Relaxed surfaces of Sr6YAlB6O18 (R-3)

Miller indices refer to the conventional cell with roughly a = 12.1 Å, c = 9.1 Å. A slab's termination, or an adsorbate's site, needn't be the most stable one. Unless it was free, the lattice is the bulk crystal's, which may come from another functional.

A (14-50) slab (5 Al, 30 B, 90 O, 30 Sr and 5 Y atoms), relaxed in r2SCAN:
160
Lattice="9.0886 0 0 3.0295 18.5801 0 0 0 26.8399" pbc="T T F"
O 10.838 11.885 7.676
O 9.493 17.933 7.806
O 6.959 2.539 8.154
O 6.858 9.547 8.174
O 8.519 12.134 8.341
Sr 5.773 4.981 8.375
O 6.117 7.314 8.366
B 9.908 12.528 8.399
O 4.58 17.712 8.372
B 8.573 18.385 8.514
B 5.87 8.627 8.59
Sr 6.358 13.667 8.551
B 4.017 16.481 8.626
Y 3.016 10.581 8.82
O 1.581 5.939 8.931
O 4.842 15.39 8.882
Sr 3.194 2.037 8.954
O 2.688 16.365 8.958
Sr 8.685 0.405 9.059
O 1.637 8.956 9.15
Al 7.752 10.72 9.056
B 2.098 4.739 9.208
Sr 8.764 7.466 9.172
O 1.353 3.559 9.287
O 4.763 9.102 9.288
O 10.175 13.544 9.296
O 4.648 0.043 9.377
O 4.511 12.295 9.443
Sr 9.559 15.819 9.395
B 6.709 2.594 9.466
O 3.484 4.585 9.499
O 5.422 2.971 9.89
O 7.628 5.353 9.943
O 8.704 9.882 10.247
O 6.659 11.632 10.172
B 10.202 9.563 10.41
O 7.379 14.922 10.363
O 7.63 2.25 10.454
Sr 3.138 7.192 10.502
B 5.292 11.784 10.462
O 1.832 10.874 10.587
Sr 3.305 14.188 10.637
Sr 5.752 17.155 10.568
O 1.715 0.89 10.712
B 6.794 6.033 10.833
O 5.485 5.592 10.932
Y 9.033 3.973 10.989
Al 4.478 4.009 11.158
O 10.763 17.996 11.187
Sr 9.043 12.396 11.317
O 3.432 2.383 11.356
B 2.11 1.967 11.462
O 7.264 7.103 11.529
O 10.403 8.666 11.502
O 10.482 15.666 11.643
B 11.29 16.802 11.588
O 4.836 11.524 11.7
B 6.935 14.753 11.659
Sr 5.776 0.943 11.754
O 1.272 5.585 11.839
Sr 6.294 9.385 11.831
O 5.619 15.025 12.004
O 3.527 16.685 11.978
O 1.25 2.602 12.317
O 7.667 17.338 12.331
O 3.472 4.923 12.421
O 5.535 3.317 12.589
O 7.791 14.241 12.619
O 4.265 8.184 12.715
B 2.167 5.176 12.804
Sr 2.722 10.376 12.786
O 7.7 4.281 12.863
O 10.886 12.79 12.916
B 6.849 3.204 12.996
Sr 0.22 0.458 13.107
Sr 9.386 7.362 13.264
O 7.867 11.235 13.26
B 6.831 17.964 13.264
O 3.556 14.323 13.434
Al 4.544 15.926 13.42
Y 9.089 15.926 13.42
O 5.532 17.529 13.406
O 7.28 2.037 13.58
Sr 5.761 5.909 13.575
B 11.346 13.888 13.576
Sr 5.84 12.813 13.733
B 8.299 10.068 13.843
O 4.261 0.482 13.924
B 3.892 8.095 14.036
O 7.448 8.99 13.977
Sr 3.337 2.895 14.054
O 1.794 5.088 14.125
O 10.386 17.611 14.221
O 9.613 9.955 14.251
O 2.587 8.349 14.419
O 4.809 10.669 14.523
O 10.51 14.514 14.509
O 3.47 16.826 14.835
O 5.562 15.167 14.862
Sr 8.854 3.887 15.009
O 4.787 7.687 15.001
O 1.223 1.747 15.14
Sr 9.372 12.328 15.086
O 7.696 16.186 15.197
B 11.242 17.099 15.181
O 4.745 4.606 15.338
O 7.883 6.168 15.311
B 6.887 15.049 15.252
B 3.949 11.305 15.378
Sr 6.105 0.876 15.523
O 2.627 10.888 15.484
Al 1.582 9.262 15.682
O 7.415 13.856 15.653
O 9.662 7.679 15.907
Y 6.114 9.298 15.851
B 8.354 7.238 16.007
O 4.345 12.381 16.128
Sr 5.784 17.664 16.203
O 4.227 2.397 16.253
Sr 2.921 6.079 16.338
Sr 3.336 14.697 16.272
B 0.767 1.488 16.378
B 4.946 3.708 16.43
O 7.518 11.022 16.386
O 10.798 16.929 16.477
O 6.443 3.39 16.593
O 8.488 1.639 16.668
O 7.52 7.918 16.897
O 9.725 10.301 16.95
O 2.575 8.687 17.341
O 1.548 0.977 17.397
B 8.439 10.677 17.374
Sr 8.618 16.033 17.445
O 10.5 13.229 17.463
O 8.003 18.308 17.543
O 1.296 4.17 17.552
B 3.961 8.533 17.632
O 4.706 9.712 17.553
O 4.422 4.316 17.69
Sr 6.383 5.806 17.668
Al 7.396 2.552 17.784
Sr 6.463 12.866 17.781
O 4.478 7.332 17.909
Sr 2.865 11.235 17.886
O 6.4 15.486 17.882
Y 3.043 2.691 18.02
O 4.247 16.462 17.958
B 5.071 15.371 18.214
B 9.278 4.645 18.25
B 9.604 13.467 18.326
Sr 11.82 18.185 18.289
B 5.24 0.743 18.441
O 6.628 1.138 18.499
O 9.031 5.957 18.473
Sr 9.375 8.29 18.465
O 4.508 14.139 18.468
O 8.29 3.724 18.666
O 8.189 10.733 18.686
O 8.684 13.919 19.034
O 4.309 1.387 19.164
